Relaxed surfaces of BiAlGeO6 (P312)

Miller indices refer to the conventional cell with roughly a = 4.9 Å, c = 4.5 Å. A slab's termination, or an adsorbate's site, needn't be the most stable one. Unless it was free, the lattice is the bulk crystal's, which may come from another functional.

A (11-21) slab (10 Al, 10 Bi, 10 Ge and 60 O atoms), relaxed in r2SCAN+rVV10:
90
Lattice="8.4941 0 0 0 10.1484 0 0 0 25.1936" pbc="T T F"
O 0.028 0.897 6.451
O 5.997 2.228 6.846
Ge 6.951 0.874 7.225
Al 1.374 0.619 7.406
O 6.286 9.426 7.421
O 2.566 9.573 7.409
O 1.966 4.446 7.502
O 2.921 5.458 7.626
Bi 4.355 2.674 8.245
Bi 8.461 7.74 8.328
O 2.665 6.051 8.88
O 4.375 0.678 9.045
O 8.471 5.733 9.02
O 5.811 5.817 8.951
O 7.184 0.797 9.073
O 1.526 0.979 9.091
Ge 2.952 9.606 9.215
Al 5.786 9.586 9.23
O 8.442 3.376 9.335
Al 1.393 4.563 9.328
O 4.341 8.387 9.288
Ge 7.056 4.664 9.526
O 1.55 8.396 9.61
O 5.834 3.272 9.665
O 2.73 3.407 9.709
O 7.025 8.287 9.713
Bi 4.419 6.549 10.42
Bi 0.016 1.539 10.504
O 2.83 9.828 11.114
O 1.459 4.802 11.223
O 5.817 9.807 11.164
O 7.014 4.756 11.322
O 4.286 4.66 11.442
O 0.064 9.761 11.373
Al 5.662 3.42 11.537
Ge 2.833 3.494 11.496
Al 1.499 8.538 11.47
O 4.245 2.207 11.615
O 0.067 7.293 11.622
Ge 7.141 8.539 11.567
O 6.965 2.115 11.832
O 1.525 2.163 11.797
O 2.808 7.215 11.768
O 5.853 7.206 11.852
Bi 4.311 0.295 12.505
Bi 0.064 5.448 12.688
O 1.606 8.686 13.342
O 2.718 3.628 13.362
O 5.772 3.58 13.397
O 7.055 8.676 13.425
O 8.492 3.537 13.579
Ge 2.894 7.352 13.626
O 4.314 8.599 13.572
Ge 7.08 2.249 13.697
Al 1.415 2.323 13.657
Al 5.746 7.354 13.724
O 0.039 1.083 13.752
O 4.311 6.13 13.821
O 2.767 0.987 13.871
O 5.706 0.941 13.971
O 1.57 6.085 14.03
O 7.077 6.064 14.08
Bi 4.263 4.204 14.69
Bi 0.172 9.343 14.773
O 6.977 2.337 15.484
O 1.587 2.472 15.529
O 2.778 7.604 15.48
O 5.797 7.496 15.583
Ge 2.809 1.08 15.667
Al 5.64 1.18 15.866
O 4.195 2.367 15.858
O 0.094 7.505 15.905
Al 1.539 6.305 15.963
Ge 7.199 6.285 15.979
O 5.773 4.764 16.103
O 2.937 4.946 16.12
O 0.128 5.065 16.149
O 4.224 0.01 16.174
O 1.564 10.074 16.243
O 6.912 9.84 16.313
Bi 0.108 3.069 16.948
Bi 4.214 8.152 16.865
O 7.168 0.286 17.568
O 6.213 1.297 17.691
Al 5.621 5.124 17.787
O 6.813 6.318 17.784
O 2.039 6.465 17.772
Ge 2.704 4.869 17.969
O 1.75 3.515 18.347
O 4.275 4.847 18.743

A (11-22) slab (7 Al, 7 Bi, 7 Ge and 42 O atoms), relaxed in r2SCAN+rVV10:
63
Lattice="6.617 0 0 0 8.4941 0 0 0 24.9103" pbc="T T F"
O 5.279 8.483 7.051
O 4.961 2.527 7.316
O 0.867 0.023 7.369
O 4.973 5.943 7.355
Bi 3.123 0.005 7.549
O 1.048 2.709 7.629
O 1.006 5.776 7.646
Ge 6.358 1.488 7.667
Al 6.361 7.036 7.661
O 3.267 4.243 8.766
O 3.144 1.507 8.993
O 3.124 6.974 8.984
Al 4.457 2.832 9.09
Bi 1.166 4.264 9.056
Ge 4.464 5.648 9.088
O 5.808 1.46 9.4
O 5.658 4.234 9.361
O 5.795 7.052 9.395
O 1.447 0.006 10.468
O 1.326 2.758 10.622
O 1.317 5.741 10.636
Ge 2.644 1.438 10.793
Al 2.645 7.06 10.789
O 3.99 2.746 10.947
O 3.992 5.742 10.934
Bi 5.958 8.486 10.894
O 3.839 0.002 11.091
O 6.248 4.244 12.141
O 6.128 1.531 12.316
O 6.124 6.96 12.324
Al 0.839 2.85 12.455
Bi 4.148 4.248 12.455
Ge 0.839 5.639 12.455
O 2.168 1.531 12.595
O 2.172 6.96 12.586
O 2.047 4.244 12.769
O 4.457 0.002 13.82
O 4.306 2.746 13.963
O 4.303 5.742 13.976
Bi 2.338 8.486 14.017
Ge 5.651 1.438 14.117
Al 5.65 7.06 14.122
O 0.352 2.758 14.288
O 0.362 5.741 14.275
O 0.232 0.006 14.442
O 2.487 1.46 15.511
O 2.638 4.234 15.55
O 2.5 7.052 15.516
Al 3.839 2.832 15.821
Ge 3.831 5.648 15.822
O 5.151 1.507 15.917
Bi 0.512 4.264 15.854
O 5.171 6.974 15.926
O 5.028 4.243 16.145
Ge 1.938 1.488 17.243
Al 1.934 7.036 17.249
O 0.631 2.709 17.282
O 0.672 5.776 17.264
Bi 5.172 0.005 17.361
O 0.811 0.023 17.541
O 3.334 2.527 17.594
O 3.322 5.943 17.556
O 3.017 8.483 17.86

A (0001) slab (6 Al, 6 Bi, 6 Ge and 36 O atoms), relaxed in r2SCAN+rVV10:
54
Lattice="4.904 0 0 0 8.4941 0 0 0 27.7872" pbc="T T F"
O 2.12 4.432 8.001
O 4.557 8.315 8.014
O 2.543 1.541 8.144
O 0.102 2.748 8.196
O 4.474 5.567 8.283
O 2.033 7.176 8.284
Ge 1.213 5.715 8.726
Al 3.679 7.056 8.773
Bi 0.837 0.989 9.031
Bi 3.284 3.229 9.09
O 1.421 5.792 10.532
O 3.871 6.91 10.548
O 4.079 1.637 10.606
O 1.64 2.628 10.6
O 1.8 0.065 10.664
O 4.236 4.178 10.694
Ge 4.802 5.691 11.609
Al 2.379 7.063 11.61
Ge 2.524 1.402 11.732
Al 0.067 2.848 11.746
O 3.251 5.739 12.639
O 0.81 6.996 12.615
O 0.912 1.527 12.731
O 3.357 2.715 12.749
O 0.722 4.288 12.672
O 3.184 8.463 12.678
Bi 2.437 4.246 13.895
Bi 0.015 8.493 13.892
O 3.999 6.962 15.039
O 1.73 0.041 15.116
O 4.105 1.492 15.148
O 4.172 4.216 15.109
O 1.54 5.774 15.057
O 1.642 2.749 15.172
Al 2.385 7.095 16.041
Ge 4.833 5.649 16.055
Ge 2.554 1.444 16.178
Al 0.073 2.816 16.177
O 0.652 4.312 17.123
O 3.12 8.426 17.093
O 3.485 2.663 17.239
O 3.277 5.884 17.181
O 0.812 6.875 17.188
O 1.031 1.545 17.255
Bi 4.072 7.476 18.697
Bi 1.615 5.237 18.757
Al 3.677 2.809 19.015
Ge 1.239 1.468 19.061
O 2.882 1.32 19.504
O 0.419 2.929 19.504
O 4.813 5.789 19.643
O 2.35 6.995 19.591
O 0.332 0.185 19.786
O 2.799 4.068 19.773

A (11-21) slab (16 Al, 16 Bi, 16 Ge and 96 O atoms), relaxed in r2SCAN+rVV10 with the first 52 atoms held:
144
Lattice="8.4941 0 0 0 10.1484 0 0 0 31.6338" pbc="T T F"
O 2.73 3.596 13.395
O 5.765 3.595 13.396
O 1.518 8.67 13.396
O 6.977 8.67 13.395
O -0.001 3.51 13.551
O 4.246 8.584 13.551
Al 1.416 2.279 13.67
Ge 7.078 2.279 13.67
Ge 2.831 7.353 13.67
Al 5.663 7.353 13.67
O -0.001 1.048 13.789
O 4.246 6.122 13.789
O 2.73 0.962 13.945
O 5.765 0.963 13.944
O 1.518 6.037 13.944
O 6.977 6.036 13.945
Bi 4.247 4.224 14.744
Bi 0 9.298 14.744
O 1.518 2.411 15.543
O 6.977 2.411 15.542
O 2.73 7.485 15.542
O 5.765 7.485 15.543
O 4.246 2.325 15.698
O -0.001 7.399 15.698
Ge 2.831 1.094 15.817
Al 5.663 1.094 15.817
Al 1.416 6.168 15.817
Ge 7.078 6.168 15.817
O -0.001 4.937 15.936
O 4.246 10.012 15.936
O 2.73 4.852 16.092
O 5.765 4.852 16.091
O 1.518 9.926 16.091
O 6.977 9.926 16.092
Bi 0 3.039 16.89
Bi 4.247 8.113 16.89
O 2.73 1.226 17.689
O 5.765 1.226 17.69
O 1.518 6.3 17.69
O 6.977 6.3 17.689
O -0.001 1.14 17.844
O 4.246 6.215 17.844
Ge 2.831 4.984 17.964
Al 5.663 4.984 17.964
Al 1.416 10.058 17.964
Ge 7.078 10.058 17.964
O 4.246 3.753 18.083
O -0.001 8.827 18.083
O 1.518 3.667 18.237
O 6.977 3.667 18.239
O 2.73 8.741 18.239
O 5.765 8.741 18.237
O 8.473 0.904 6.461
O 5.954 2.253 6.862
Ge 6.901 0.892 7.236
Al 1.328 0.611 7.406
O 6.219 9.451 7.421
O 2.505 9.552 7.428
O 1.924 4.443 7.503
O 2.908 5.429 7.65
Bi 4.287 2.674 8.247
Bi 8.428 7.746 8.331
O 2.611 6.041 8.895
O 8.412 5.73 9.007
O 5.738 5.834 8.965
O 4.315 0.678 9.051
O 7.139 0.803 9.081
O 1.488 0.978 9.092
Ge 2.894 9.611 9.24
Al 5.726 9.599 9.231
O 8.393 3.375 9.326
Al 1.345 4.55 9.32
O 4.284 8.383 9.299
Ge 6.991 4.665 9.5
O 1.498 8.397 9.632
O 5.776 3.278 9.655
O 2.685 3.398 9.725
O 6.974 8.304 9.696
Bi 4.34 6.557 10.425
Bi 8.48 1.543 10.501
O 2.78 9.826 11.14
O 1.415 4.787 11.212
O 5.75 9.818 11.176
O 6.962 4.76 11.294
O 4.242 4.67 11.435
O 0.013 9.766 11.386
Al 5.624 3.427 11.541
Ge 2.801 3.488 11.52
Al 1.446 8.541 11.498
Ge 7.081 8.55 11.537
O 4.217 2.209 11.613
O 0.007 7.3 11.612
O 1.508 2.141 11.81
O 6.948 2.133 11.811
O 2.743 7.214 11.783
O 5.788 7.213 11.812
Bi 4.25 0.32 12.559
Bi 0.005 5.431 12.626
Bi 4.252 1.832 19.008
Bi 0.003 6.943 19.075
O 1.541 0.05 19.822
O 2.701 5.13 19.823
O 5.755 5.122 19.824
O 6.99 0.049 19.85
O 8.464 5.054 20.021
O 4.254 10.111 20.022
Al 1.377 3.836 20.093
Ge 7.048 3.774 20.114
Ge 2.834 8.861 20.097
Al 5.693 8.87 20.136
O 8.489 2.592 20.198
O 4.26 7.645 20.248
O 2.715 2.502 20.339
O 5.662 2.476 20.422
O 1.503 7.593 20.458
O 7.027 7.585 20.494
Bi 4.233 5.72 21.132
Bi 0.093 0.706 21.209
O 6.932 3.864 21.909
O 2.726 9.107 21.938
O 1.529 3.985 21.978
O 5.745 9.015 22.002
Ge 2.744 2.598 22.134
Al 5.592 2.713 22.314
O 4.145 3.887 22.307
O 0.037 9.028 22.335
Al 1.479 7.812 22.402
Ge 7.141 7.801 22.393
O 5.735 6.285 22.542
O 4.165 1.533 22.627
O 2.892 6.46 22.553
O 0.068 6.585 22.583
O 6.858 1.222 22.739
O 1.491 1.428 22.669
Bi 4.181 9.665 23.303
Bi 0.04 4.589 23.387
O 7.155 1.834 23.984
O 6.171 2.82 24.131
Al 5.575 6.651 24.227
O 6.752 7.859 24.206
O 1.972 7.96 24.213
Ge 2.654 6.371 24.398
O 1.707 5.01 24.771
O 4.226 6.359 25.173
